Relaxed structures from a DFT study of atomic O adsorbed on Ru(0001) precovered with 1.3 PhEt per nm²

They can include metastable forms and reference structures, such as a clean host or a free molecule. Learned potentials proposed many of the starting structures, and made any amorphous part.

A slab (C16H20ORu100), relaxed in rev-vdW-DF2 with the first 50 atoms held:
137
Lattice="13.5531 0 0 -6.7765 11.7373 0 0 0 25" pbc="T T F"
Ru 0 1.565 6
Ru 2.711 1.565 6
Ru 5.421 1.565 6
Ru 8.132 1.565 6
Ru 10.842 1.565 6
Ru -1.355 3.912 6
Ru 1.355 3.912 6
Ru 4.066 3.912 6
Ru 6.777 3.912 6
Ru 9.487 3.912 6
Ru -2.711 6.26 6
Ru 0 6.26 6
Ru 2.711 6.26 6
Ru 5.421 6.26 6
Ru 8.132 6.26 6
Ru -4.066 8.607 6
Ru -1.355 8.607 6
Ru 1.355 8.607 6
Ru 4.066 8.607 6
Ru 6.776 8.607 6
Ru -5.421 10.955 6
Ru -2.711 10.955 6
Ru 0 10.955 6
Ru 2.711 10.955 6
Ru 5.421 10.955 6
Ru 1.355 0.782 8.138
Ru 4.066 0.782 8.138
Ru 6.777 0.782 8.138
Ru 9.487 0.782 8.138
Ru 12.198 0.782 8.138
Ru 0 3.13 8.138
Ru 2.711 3.13 8.138
Ru 5.421 3.13 8.138
Ru 8.132 3.13 8.138
Ru 10.843 3.13 8.138
Ru -1.355 5.477 8.138
Ru 1.355 5.477 8.138
Ru 4.066 5.477 8.138
Ru 6.777 5.477 8.138
Ru 9.487 5.477 8.138
Ru -2.711 7.825 8.138
Ru 0 7.825 8.138
Ru 2.711 7.825 8.138
Ru 5.421 7.825 8.138
Ru 8.132 7.825 8.138
Ru -4.066 10.172 8.138
Ru -1.355 10.172 8.138
Ru 1.355 10.172 8.138
Ru 4.066 10.172 8.138
Ru 6.777 10.172 8.138
Ru 10.841 1.569 10.246
Ru 2.713 6.258 10.246
Ru -2.713 10.955 10.229
Ru -0.014 1.57 10.274
Ru 2.723 1.563 10.303
Ru 5.408 1.562 10.294
Ru 8.141 1.573 10.269
Ru -1.357 3.911 10.266
Ru 1.361 3.913 10.29
Ru 4.064 3.92 10.275
Ru 6.774 3.913 10.277
Ru 9.491 3.906 10.274
Ru -2.715 6.25 10.266
Ru -0.001 6.268 10.275
Ru 5.42 6.261 10.281
Ru 8.142 6.26 10.28
Ru -4.07 8.62 10.287
Ru -1.355 8.623 10.296
Ru 1.35 8.609 10.269
Ru 4.068 8.598 10.289
Ru 6.777 8.605 10.281
Ru -5.413 10.947 10.28
Ru -0.009 10.948 10.278
Ru 5.417 10.949 10.269
Ru 2.712 10.952 10.262
Ru 1.326 0.811 12.319
Ru 6.796 0.794 12.317
Ru 0.013 3.122 12.331
Ru 5.448 3.083 12.338
Ru 8.087 3.141 12.347
Ru -1.375 5.517 12.324
Ru 6.824 5.465 12.33
Ru 9.483 5.513 12.332
Ru -2.714 7.769 12.325
Ru 8.145 7.841 12.342
Ru -0.047 7.868 12.345
Ru 6.817 10.146 12.334
Ru 1.311 10.186 12.323
Ru 4.081 10.158 12.331
Ru 9.46 0.76 12.364
Ru 12.214 0.758 12.372
Ru 4.068 0.869 12.411
Ru 2.717 3.074 12.363
Ru 10.865 3.18 12.442
Ru 1.33 5.472 12.356
Ru 4.128 5.461 12.447
Ru 5.46 7.85 12.351
Ru 2.707 7.852 12.364
Ru -4.134 10.136 12.407
Ru -1.28 10.134 12.41
O -2.707 10.957 13.537
C 9.506 2.249 14.401
C 2.79 4.758 14.398
C 10.936 0.223 14.477
C 9.617 0.81 14.501
C 12.111 1.046 14.517
C 11.949 2.492 14.485
C 1.547 5.5 14.49
C 4.088 6.837 14.458
C 1.604 6.938 14.48
C 2.865 7.624 14.503
C 10.656 3.123 14.588
C 4.077 5.399 14.595
H 6.953 5.555 14.645
H 8.526 2.682 14.671
H 2.741 3.69 14.678
H -1.454 5.596 14.677
H 5.014 7.364 14.738
H -0.727 3.079 14.788
H 0.707 7.493 14.784
H 4.261 10.908 14.778
H 8.787 0.242 14.929
H 13.031 0.639 14.946
H 5.254 3.641 14.95
H 0.683 5.011 14.942
H 9.627 4.989 14.862
H 2.91 8.625 14.941
C 10.414 4.399 15.379
C 5.107 4.64 15.412
C -1.929 5.281 15.633
C 6.452 5.32 15.611
H -2.228 6.208 16.143
H 7.137 4.663 16.166
H -1.171 4.776 16.25
H 6.366 6.268 16.164
H 9.977 4.107 16.354
H 4.658 4.448 16.406

A slab (C16H20ORu100), relaxed in rev-vdW-DF2 with the first 50 atoms held:
137
Lattice="13.5531 0 0 -6.7765 11.7373 0 0 0 25" pbc="T T F"
Ru 0 1.565 6
Ru 2.711 1.565 6
Ru 5.421 1.565 6
Ru 8.132 1.565 6
Ru 10.842 1.565 6
Ru -1.355 3.912 6
Ru 1.355 3.912 6
Ru 4.066 3.912 6
Ru 6.777 3.912 6
Ru 9.487 3.912 6
Ru -2.711 6.26 6
Ru 0 6.26 6
Ru 2.711 6.26 6
Ru 5.421 6.26 6
Ru 8.132 6.26 6
Ru -4.066 8.607 6
Ru -1.355 8.607 6
Ru 1.355 8.607 6
Ru 4.066 8.607 6
Ru 6.776 8.607 6
Ru -5.421 10.955 6
Ru -2.711 10.955 6
Ru 0 10.955 6
Ru 2.711 10.955 6
Ru 5.421 10.955 6
Ru 1.355 0.782 8.138
Ru 4.066 0.782 8.138
Ru 6.777 0.782 8.138
Ru 9.487 0.782 8.138
Ru 12.198 0.782 8.138
Ru 0 3.13 8.138
Ru 2.711 3.13 8.138
Ru 5.421 3.13 8.138
Ru 8.132 3.13 8.138
Ru 10.843 3.13 8.138
Ru -1.355 5.477 8.138
Ru 1.355 5.477 8.138
Ru 4.066 5.477 8.138
Ru 6.777 5.477 8.138
Ru 9.487 5.477 8.138
Ru -2.711 7.825 8.138
Ru 0 7.825 8.138
Ru 2.711 7.825 8.138
Ru 5.421 7.825 8.138
Ru 8.132 7.825 8.138
Ru -4.066 10.172 8.138
Ru -1.355 10.172 8.138
Ru 1.355 10.172 8.138
Ru 4.066 10.172 8.138
Ru 6.777 10.172 8.138
Ru 2.71 1.564 10.242
Ru 9.485 3.912 10.245
Ru 4.064 8.607 10.229
Ru 0 1.565 10.265
Ru 5.421 1.566 10.264
Ru 8.136 1.559 10.276
Ru 10.841 1.56 10.269
Ru -1.356 3.916 10.287
Ru 1.355 3.906 10.278
Ru 4.064 3.896 10.275
Ru 6.779 3.915 10.289
Ru -2.709 6.255 10.279
Ru 0 6.258 10.282
Ru 2.707 6.272 10.279
Ru 5.425 6.272 10.303
Ru 8.135 6.253 10.274
Ru -4.065 8.604 10.277
Ru -1.354 8.608 10.28
Ru 1.364 8.599 10.287
Ru 6.768 8.598 10.295
Ru 2.723 10.948 10.3
Ru 5.412 10.948 10.281
Ru -5.412 10.954 10.266
Ru -2.714 10.951 10.27
Ru -0.009 10.957 10.263
Ru 6.79 0.744 12.321
Ru 12.189 0.733 12.323
Ru 0.001 3.146 12.339
Ru 5.428 3.144 12.343
Ru 1.349 5.526 12.332
Ru 4.078 5.453 12.319
Ru 0.012 7.826 12.345
Ru -2.695 7.868 12.331
Ru 8.105 7.862 12.337
Ru -4.068 10.117 12.342
Ru -1.323 10.147 12.333
Ru 1.292 10.206 12.33
Ru 6.805 10.184 12.322
Ru 9.498 0.722 12.352
Ru 1.329 0.766 12.367
Ru 4.094 0.763 12.365
Ru 8.107 3.109 12.366
Ru 10.871 3.108 12.363
Ru 2.705 3.176 12.415
Ru -1.312 5.497 12.356
Ru 6.728 5.513 12.36
Ru 9.497 5.521 12.407
Ru 2.643 7.79 12.403
Ru 5.502 7.783 12.412
Ru 4.071 10.252 12.411
O 4.067 8.605 13.537
C 1.501 2.426 14.436
C 3.96 2.379 14.429
C 8.259 4.705 14.438
C 10.722 4.72 14.429
C 2.692 0.249 14.482
C 3.959 0.931 14.508
C 1.453 0.977 14.51
C 9.502 2.558 14.47
C 8.246 3.259 14.509
C 10.752 3.272 14.504
C 9.486 5.466 14.549
C 2.745 3.157 14.557
H 4.895 2.894 14.712
H 0.588 2.973 14.726
H 7.331 5.227 14.724
H -1.907 5.253 14.712
H 9.508 1.499 14.764
H -4.103 10.928 14.774
H 4.826 0.424 14.938
H 0.569 0.501 14.942
H 11.624 2.784 14.946
H 3.662 5.06 14.948
H 7.38 2.759 14.951
H 1.895 5.083 14.983
H -3.191 7.376 14.992
H 8.593 7.369 14.989
C 2.776 4.481 15.282
C 9.479 6.78 15.297
C 2.806 4.311 16.807
C 9.477 6.579 16.818
H 3.694 3.744 17.125
H -3.185 6.021 17.144
H 8.588 6.016 17.14
H 1.916 3.768 17.159
H 2.829 5.29 17.306
H -4.081 7.548 17.338

A slab (C16H20ORu100), relaxed in rev-vdW-DF2 with the first 50 atoms held:
137
Lattice="13.5531 0 0 -6.7765 11.7373 0 0 0 25" pbc="T T F"
Ru 0 1.565 6
Ru 2.711 1.565 6
Ru 5.421 1.565 6
Ru 8.132 1.565 6
Ru 10.842 1.565 6
Ru -1.355 3.912 6
Ru 1.355 3.912 6
Ru 4.066 3.912 6
Ru 6.777 3.912 6
Ru 9.487 3.912 6
Ru -2.711 6.26 6
Ru 0 6.26 6
Ru 2.711 6.26 6
Ru 5.421 6.26 6
Ru 8.132 6.26 6
Ru -4.066 8.607 6
Ru -1.355 8.607 6
Ru 1.355 8.607 6
Ru 4.066 8.607 6
Ru 6.776 8.607 6
Ru -5.421 10.955 6
Ru -2.711 10.955 6
Ru 0 10.955 6
Ru 2.711 10.955 6
Ru 5.421 10.955 6
Ru 1.355 0.782 8.138
Ru 4.066 0.782 8.138
Ru 6.777 0.782 8.138
Ru 9.487 0.782 8.138
Ru 12.198 0.782 8.138
Ru 0 3.13 8.138
Ru 2.711 3.13 8.138
Ru 5.421 3.13 8.138
Ru 8.132 3.13 8.138
Ru 10.843 3.13 8.138
Ru -1.355 5.477 8.138
Ru 1.355 5.477 8.138
Ru 4.066 5.477 8.138
Ru 6.777 5.477 8.138
Ru 9.487 5.477 8.138
Ru -2.711 7.825 8.138
Ru 0 7.825 8.138
Ru 2.711 7.825 8.138
Ru 5.421 7.825 8.138
Ru 8.132 7.825 8.138
Ru -4.066 10.172 8.138
Ru -1.355 10.172 8.138
Ru 1.355 10.172 8.138
Ru 4.066 10.172 8.138
Ru 6.777 10.172 8.138
Ru 2.705 1.562 10.229
Ru 1.353 8.607 10.243
Ru 0.016 1.554 10.287
Ru 5.415 1.564 10.295
Ru 8.134 1.568 10.267
Ru 10.843 1.567 10.274
Ru -1.365 3.918 10.275
Ru 1.368 3.91 10.297
Ru 4.062 3.905 10.293
Ru 6.786 3.917 10.255
Ru 9.481 3.912 10.266
Ru -2.709 6.261 10.267
Ru 0.007 6.262 10.279
Ru 2.706 6.262 10.274
Ru 5.421 6.262 10.264
Ru 8.131 6.254 10.263
Ru -4.069 8.595 10.277
Ru -1.352 8.61 10.281
Ru 4.069 8.615 10.276
Ru 6.781 8.605 10.276
Ru -5.421 10.973 10.287
Ru -2.706 10.967 10.297
Ru 0.003 10.951 10.277
Ru 2.719 10.953 10.277
Ru 5.424 10.955 10.277
Ru 6.75 0.781 12.321
Ru 9.505 0.787 12.317
Ru 12.214 0.776 12.339
Ru 5.455 3.146 12.321
Ru 10.879 3.109 12.319
Ru -0.056 3.164 12.327
Ru -1.347 5.453 12.32
Ru 4.055 5.452 12.316
Ru -2.726 7.84 12.322
Ru 5.436 7.84 12.315
Ru 8.128 7.856 12.325
Ru -4.063 10.107 12.327
Ru 4.116 10.196 12.348
Ru 6.782 10.179 12.341
Ru 1.289 0.744 12.412
Ru 4.148 0.739 12.405
Ru 2.714 3.214 12.405
Ru 1.366 5.418 12.361
Ru 6.721 5.507 12.437
Ru 9.526 5.494 12.442
Ru -0.037 7.805 12.402
Ru 2.74 7.815 12.365
Ru -1.404 10.205 12.358
Ru 1.365 10.2 12.368
Ru 8.146 3.068 12.462
O 2.724 1.569 13.531
C 1.3 7.13 14.436
C 0.04 9.247 14.441
C 7.364 3.433 14.529
C 6.635 4.702 14.52
C 9.517 4.689 14.538
C 7.352 5.941 14.528
C 8.813 5.932 14.531
C 0.023 7.805 14.548
C 2.553 7.85 14.511
C 2.522 9.289 14.479
C 1.273 10.003 14.512
C 8.799 3.408 14.575
H 1.321 6.064 14.717
H -0.884 9.775 14.727
H 3.433 9.83 14.769
H 6.832 2.565 14.931
H 5.613 4.69 14.908
H 10.536 4.678 14.936
H -1.169 6.067 14.925
H 6.856 6.83 14.925
H 9.313 6.819 14.925
H 3.425 7.347 14.936
H 1.245 11.005 14.948
H 9.012 1.317 15.045
H 10.539 2.203 14.998
H -2.068 7.6 14.95
C 9.484 2.278 15.321
C -1.117 7.122 15.264
C 9.417 2.48 16.841
C -0.977 7.178 16.791
H 9.899 3.426 17.133
H -0.051 6.685 17.12
H -0.952 8.22 17.145
H 8.374 2.512 17.189
H -1.824 6.673 17.279
H 9.931 1.663 17.366

A slab (C16H20ORu100), relaxed in rev-vdW-DF2 with the first 50 atoms held:
137
Lattice="13.5531 0 0 -6.7765 11.7373 0 0 0 25" pbc="T T F"
Ru 0 1.565 6
Ru 2.711 1.565 6
Ru 5.421 1.565 6
Ru 8.132 1.565 6
Ru 10.842 1.565 6
Ru -1.355 3.912 6
Ru 1.355 3.912 6
Ru 4.066 3.912 6
Ru 6.777 3.912 6
Ru 9.487 3.912 6
Ru -2.711 6.26 6
Ru 0 6.26 6
Ru 2.711 6.26 6
Ru 5.421 6.26 6
Ru 8.132 6.26 6
Ru -4.066 8.607 6
Ru -1.355 8.607 6
Ru 1.355 8.607 6
Ru 4.066 8.607 6
Ru 6.776 8.607 6
Ru -5.421 10.955 6
Ru -2.711 10.955 6
Ru 0 10.955 6
Ru 2.711 10.955 6
Ru 5.421 10.955 6
Ru 1.355 0.782 8.138
Ru 4.066 0.782 8.138
Ru 6.777 0.782 8.138
Ru 9.487 0.782 8.138
Ru 12.198 0.782 8.138
Ru 0 3.13 8.138
Ru 2.711 3.13 8.138
Ru 5.421 3.13 8.138
Ru 8.132 3.13 8.138
Ru 10.843 3.13 8.138
Ru -1.355 5.477 8.138
Ru 1.355 5.477 8.138
Ru 4.066 5.477 8.138
Ru 6.777 5.477 8.138
Ru 9.487 5.477 8.138
Ru -2.711 7.825 8.138
Ru 0 7.825 8.138
Ru 2.711 7.825 8.138
Ru 5.421 7.825 8.138
Ru 8.132 7.825 8.138
Ru -4.066 10.172 8.138
Ru -1.355 10.172 8.138
Ru 1.355 10.172 8.138
Ru 4.066 10.172 8.138
Ru 6.777 10.172 8.138
Ru 10.844 1.567 10.242
Ru 5.421 6.26 10.246
Ru -2.707 10.953 10.229
Ru -0.009 1.571 10.271
Ru 2.723 1.561 10.295
Ru 5.41 1.56 10.301
Ru 8.144 1.571 10.275
Ru -1.354 3.907 10.275
Ru 1.356 3.913 10.276
Ru 4.071 3.917 10.273
Ru 6.774 3.912 10.289
Ru 9.489 3.912 10.265
Ru -2.708 6.25 10.265
Ru -0.002 6.258 10.28
Ru 2.713 6.26 10.28
Ru 8.138 6.266 10.277
Ru -4.064 8.62 10.298
Ru -1.35 8.62 10.287
Ru 1.357 8.607 10.281
Ru 4.066 8.602 10.29
Ru 6.783 8.606 10.271
Ru -5.413 10.948 10.28
Ru -0.01 10.945 10.28
Ru 5.42 10.949 10.261
Ru 2.718 10.95 10.272
Ru 1.334 0.799 12.319
Ru 6.801 0.804 12.319
Ru 2.69 3.086 12.335
Ru 8.118 3.125 12.341
Ru -1.343 5.519 12.333
Ru 1.31 5.473 12.331
Ru 9.511 5.509 12.323
Ru -2.705 7.762 12.328
Ru 0.001 7.835 12.344
Ru 1.321 10.146 12.332
Ru 4.058 10.162 12.335
Ru 6.825 10.185 12.325
Ru 9.468 0.756 12.368
Ru 12.225 0.759 12.367
Ru 4.063 0.87 12.41
Ru 0.05 3.149 12.351
Ru 5.423 3.068 12.358
Ru 10.845 3.178 12.409
Ru 4.025 5.455 12.409
Ru 6.806 5.467 12.365
Ru 2.672 7.851 12.356
Ru 5.429 7.857 12.367
Ru 8.187 7.861 12.35
Ru -4.136 10.136 12.408
Ru -1.279 10.13 12.41
O -2.707 10.956 13.533
C 9.595 2.368 14.431
C 12.056 2.363 14.435
C 5.322 4.798 14.438
C 4.088 6.929 14.428
C 10.819 0.212 14.473
C 9.568 0.922 14.514
C 12.078 0.916 14.507
C 10.828 3.121 14.55
C 6.586 5.504 14.509
C 6.57 6.943 14.478
C 5.33 7.671 14.509
C 4.053 5.486 14.551
H -0.567 2.887 14.716
H 8.667 2.89 14.719
H 5.33 3.733 14.723
H 3.167 7.467 14.708
H 7.485 7.474 14.774
H 4.035 10.892 14.772
H 8.688 0.432 14.937
H 12.951 0.426 14.944
H 5.32 8.673 14.946
H 2.848 3.764 14.988
H -1.825 5.016 15.008
H 7.444 4.998 14.959
H 9.966 5.045 14.969
H 1.957 5.293 14.972
C 10.832 4.434 15.298
C 2.912 4.828 15.291
C 10.796 4.238 16.819
C 3.069 4.935 16.813
H 9.895 3.687 17.127
H 3.998 4.449 17.149
H 3.102 5.987 17.133
H -1.88 3.667 17.162
H 2.226 4.449 17.327
H -2.754 5.208 17.337
